Relaxed structures from a DFT study of an O vacancy holding one H in amorphous In-Zn oxide (In:Zn = 2:1)

They can include metastable forms and reference structures, such as a clean host or a free molecule. Learned potentials proposed many of the starting structures, and made any amorphous part.

A periodic cell (HIn48O95Zn24, charge +1), relaxed in r2SCAN:
168
Lattice="13.0123 0 0 0 13.0123 0 0 0 13.0123" pbc="T T T"
O 8.814 8.505 0.034
O 10.996 6.931 0.496
O 3.778 1.452 0.566
In 3.176 12.388 0.596
In 4.232 9.354 0.799
In 9.213 2.709 0.916
O 2.692 7.956 0.881
O 7.707 11.121 0.91
Zn 5.785 4.841 0.975
Zn 7.245 0.145 1.083
O 0.997 5.56 1.077
O 7.204 6.205 1.137
Zn 9.556 11.308 1.348
Zn 1.186 9.3 1.365
O 0.201 12.069 1.438
O 0.96 2.26 1.475
In 12.196 0.984 1.587
In 7.476 8.888 1.623
O 11.202 2.855 1.656
O 4.017 5.557 1.676
O 2.723 10.57 1.7
O 10.777 9.782 2.133
O 5.497 12.59 2.11
In 0.021 4.019 2.158
O 8.084 1.359 2.337
O 10.456 12.732 2.287
O 5.622 3.21 2.353
O 8.704 4 2.538
In 11.237 7.238 2.543
O 5.45 9.122 2.523
In 4.58 1.362 2.577
In 2.24 6.744 2.611
O 0.358 7.924 2.57
O 2.767 0.182 2.694
O 8.984 7.738 2.843
In 12.037 11.401 2.986
In 8.008 5.902 3.102
Zn 5.939 11.05 3.12
O 11.597 5.273 3.176
Zn 7.278 2.801 3.343
Zn 10.483 3.704 3.424
O 7.743 10.221 3.507
In 4.407 4.467 3.566
Zn 9.336 0.606 3.664
In 2.668 11.419 3.741
O 12.647 0.537 3.765
In 1.571 1.488 3.884
O 0.466 3.256 4.05
O 6.168 5.573 4.019
O 0.803 10.522 3.966
O 2.57 5.324 4.085
In 9.721 9.425 4.065
O 3.674 2.444 4.197
Zn 4.541 8.728 4.235
O 2.662 8.005 4.343
O 11.248 8.012 4.5
O 10.167 2.222 4.624
In 0.468 8.379 4.64
O 4.431 10.701 4.566
O 11.197 10.94 4.83
O 8.951 5.593 5.001
O 8.552 12.574 5.137
O 7.052 2.622 5.223
Zn 0.878 4.662 5.201
Zn 7.502 10.817 5.338
Zn 11.864 1.506 5.372
O 1.849 12.925 5.411
In 10.889 6.313 5.733
O 0.068 6.492 5.694
O 5.466 0.215 5.797
O 5.076 7.573 5.773
In 0.122 11.543 5.762
In 3.258 6.437 5.87
In 4.918 2.318 5.963
In 8.996 3.625 5.975
O 9.065 9.773 6.022
In 6.522 5.827 6.052
O 4.657 4.594 6.207
O 10.953 4.369 6.436
O 0.457 9.418 6.421
Zn 4.825 11.541 6.384
In 7.436 0.772 6.513
In 10.006 11.708 6.518
O 0.179 2.232 6.698
O 1.942 5.006 6.746
O 11.741 12.894 6.737
O 6.508 10.521 6.941
O 7.668 4.664 7.349
In 1.576 0.757 7.418
O 8.866 2.135 7.386
O 7.369 7.385 7.434
O 3.264 2.043 7.506
Zn 0.852 6.508 7.549
O 10.661 7.511 7.546
In 5.577 8.697 7.496
O 2.581 7.571 7.612
Zn 11.982 8.971 7.557
Zn 3.201 3.991 7.713
O 4.029 10.277 7.703
O 1.039 11.588 7.708
O 5.995 1.95 7.767
In 2.031 9.659 7.844
In 12.088 3.506 7.878
In 8.971 8.829 7.893
O 8.578 12.539 7.918
O 10.95 10.482 8.125
Zn 7.287 3.114 8.535
O 12.983 5.191 8.746
In 12.209 12.004 8.812
Zn 9.515 1.274 8.939
O 0.112 8.044 8.929
In 4.575 1.071 9.001
In 7.815 5.986 9.035
In 7.499 11.073 8.973
O 5.182 7.513 9.129
O 3.134 12.579 9.234
O 0.474 0.716 9.278
O 3.073 4.963 9.403
O 9.79 5.56 9.543
In 11.5 6.68 9.486
O 5.866 12.461 9.483
O 11.02 2.888 9.576
In 3.216 7.14 9.662
O 10.771 0.142 9.911
O 6.555 4.47 9.863
O 2.612 9.329 9.942
In 4.22 10.911 9.902
O 8.029 2.052 10.106
H 10.884 9.189 10.286
O 6.053 9.918 10.281
Zn 1.685 12.639 10.409
In 1.14 4.779 10.533
O 0.253 11.095 10.528
Zn 7.108 0.518 10.725
In 12.224 1.615 10.693
O 4.318 2.24 10.659
In 4.644 4.342 10.801
Zn 10.457 4.288 10.839
O 11.244 8.477 10.841
In 0.666 8.911 10.818
O 7.764 6.895 10.924
O 8.141 11.764 10.92
In 6.018 7.908 11.065
O 12.105 5.422 11.229
O 1.606 6.861 11.183
O 0.659 2.907 11.281
Zn 7.589 3.542 11.331
O 4.475 6.488 11.502
In 9.82 12.733 11.735
O 2.803 4.212 12.057
In 6.503 11.024 12.154
O 1.685 0.064 12.267
O 9.156 4.295 12.339
O 4.215 11.003 12.295
O 6.175 0.159 12.405
Zn 5.233 1.833 12.352
O 11.767 0.612 12.468
O 5.979 3.656 12.467
In 12.802 11.666 12.501
O 10.697 11.083 12.642
O 8.736 1.133 12.735
In 2.062 2.292 12.68
In 8.742 6.428 12.713
O 0.054 9.417 12.805
In 2.923 6.101 12.882
Zn 12.612 6.099 12.895
O 6.063 8.973 12.897
In 10.825 9.018 12.941

A periodic cell (HIn48O95Zn24, charge +1), relaxed in HSE06:
168
Lattice="13.0123 0 0 0 13.0123 0 0 0 13.0123" pbc="T T T"
O 8.815 8.474 0.062
O 11.038 6.971 0.522
O 3.756 1.434 0.55
In 3.142 12.382 0.58
In 4.239 9.364 0.809
In 9.218 2.711 0.917
O 2.72 7.947 0.894
O 7.709 11.119 0.904
Zn 5.783 4.821 0.974
Zn 7.247 0.154 1.084
O 1.016 5.559 1.087
O 7.196 6.184 1.158
Zn 1.191 9.274 1.348
O 0.929 2.262 1.417
Zn 9.561 11.316 1.352
O 0.169 12.067 1.432
In 12.184 0.984 1.571
O 11.197 2.849 1.648
In 7.481 8.908 1.633
O 4.013 5.547 1.682
O 2.715 10.575 1.694
In 0.026 4.003 2.135
O 10.77 9.804 2.141
O 5.526 12.628 2.142
O 8.098 1.376 2.327
O 10.46 12.742 2.292
O 5.612 3.204 2.353
O 8.693 4.012 2.513
O 5.45 9.135 2.527
In 4.562 1.368 2.558
In 2.247 6.736 2.613
In 11.253 7.216 2.557
O 0.375 7.92 2.586
O 2.759 0.184 2.693
O 8.975 7.735 2.853
In 12.029 11.423 2.998
O 11.635 5.258 3.138
In 8.008 5.904 3.116
Zn 5.935 11.059 3.117
Zn 7.28 2.807 3.34
Zn 10.461 3.737 3.411
O 7.75 10.223 3.501
In 4.42 4.463 3.566
Zn 9.337 0.626 3.666
O 12.643 0.563 3.741
In 2.65 11.418 3.718
In 1.566 1.473 3.886
O 0.54 3.266 4.01
O 0.798 10.537 3.981
O 2.614 5.344 4.095
O 6.191 5.54 4.059
In 9.731 9.416 4.055
O 3.698 2.436 4.196
Zn 4.523 8.738 4.24
O 2.65 8.001 4.346
O 11.252 7.999 4.492
O 10.171 2.252 4.627
In 0.467 8.381 4.644
O 4.399 10.712 4.551
O 11.208 10.937 4.832
O 9.044 5.539 4.945
O 8.57 12.582 5.147
O 7.052 2.61 5.223
Zn 0.898 4.668 5.187
Zn 7.535 10.819 5.34
Zn 11.855 1.5 5.37
O 1.815 12.944 5.413
O 0.064 6.493 5.691
O 5.486 0.205 5.819
In 10.893 6.319 5.758
O 5.054 7.562 5.784
In 0.122 11.525 5.778
In 3.241 6.447 5.878
In 4.925 2.291 5.956
In 9.007 3.624 5.984
O 9.088 9.762 6.007
In 6.467 5.793 6.092
O 4.648 4.579 6.235
O 0.463 9.407 6.429
Zn 4.838 11.52 6.371
In 7.441 0.77 6.518
O 10.939 4.392 6.492
In 10.014 11.703 6.518
O 0.145 2.257 6.711
O 1.946 5.009 6.743
O 11.751 12.886 6.721
O 6.504 10.487 6.917
O 7.683 4.672 7.341
In 1.537 0.785 7.395
O 8.855 2.134 7.385
O 7.344 7.354 7.445
O 3.249 2.02 7.504
Zn 0.846 6.497 7.55
In 5.578 8.688 7.49
O 10.646 7.518 7.553
O 2.561 7.569 7.625
Zn 11.974 8.973 7.569
Zn 3.205 3.985 7.71
O 4.028 10.263 7.7
O 1.049 11.59 7.706
O 5.977 1.952 7.762
In 2.037 9.661 7.844
In 12.08 3.526 7.904
In 8.942 8.824 7.875
O 8.576 12.525 7.904
O 10.97 10.507 8.109
Zn 7.27 3.113 8.526
O 12.985 5.198 8.763
In 12.211 12.009 8.806
Zn 9.503 1.28 8.947
In 4.57 1.054 8.988
In 7.83 5.979 9.044
O 0.088 8.047 8.954
In 7.525 11.056 8.978
O 5.148 7.573 9.148
O 0.471 0.703 9.261
O 3.164 12.556 9.288
O 3.074 4.968 9.407
O 5.882 12.452 9.446
In 11.506 6.688 9.507
O 11.038 2.898 9.601
O 9.795 5.591 9.578
In 3.206 7.141 9.668
O 10.775 0.148 9.905
O 6.554 4.481 9.851
O 2.597 9.339 9.936
In 4.243 10.895 9.876
O 8.016 2.051 10.102
H 10.857 9.176 10.304
O 6.051 9.935 10.315
Zn 1.67 12.612 10.396
In 1.15 4.785 10.54
O 0.231 11.097 10.53
O 4.346 2.249 10.624
Zn 7.103 0.498 10.698
In 12.236 1.606 10.684
In 4.643 4.343 10.793
In 0.666 8.924 10.812
Zn 10.474 4.309 10.861
O 7.729 6.893 10.927
O 11.222 8.473 10.859
O 8.145 11.762 10.919
In 6.002 7.921 11.072
O 0.696 2.886 11.219
O 12.131 5.426 11.245
O 1.617 6.867 11.188
Zn 7.579 3.538 11.325
O 4.472 6.485 11.497
In 9.823 12.732 11.721
O 2.799 4.211 12.056
In 6.5 11.036 12.163
O 1.673 0.054 12.258
Zn 5.21 1.823 12.332
O 9.141 4.31 12.341
O 4.227 11.009 12.337
O 6.191 0.168 12.397
O 11.776 0.605 12.447
O 5.963 3.654 12.451
In 12.785 11.661 12.5
O 10.688 11.079 12.636
O 8.778 1.137 12.735
In 2.052 2.288 12.66
In 8.685 6.422 12.715
O 0.061 9.422 12.789
In 2.939 6.094 12.886
Zn 12.637 6.138 12.903
O 6.062 8.973 12.907
In 10.811 9.019 12.951
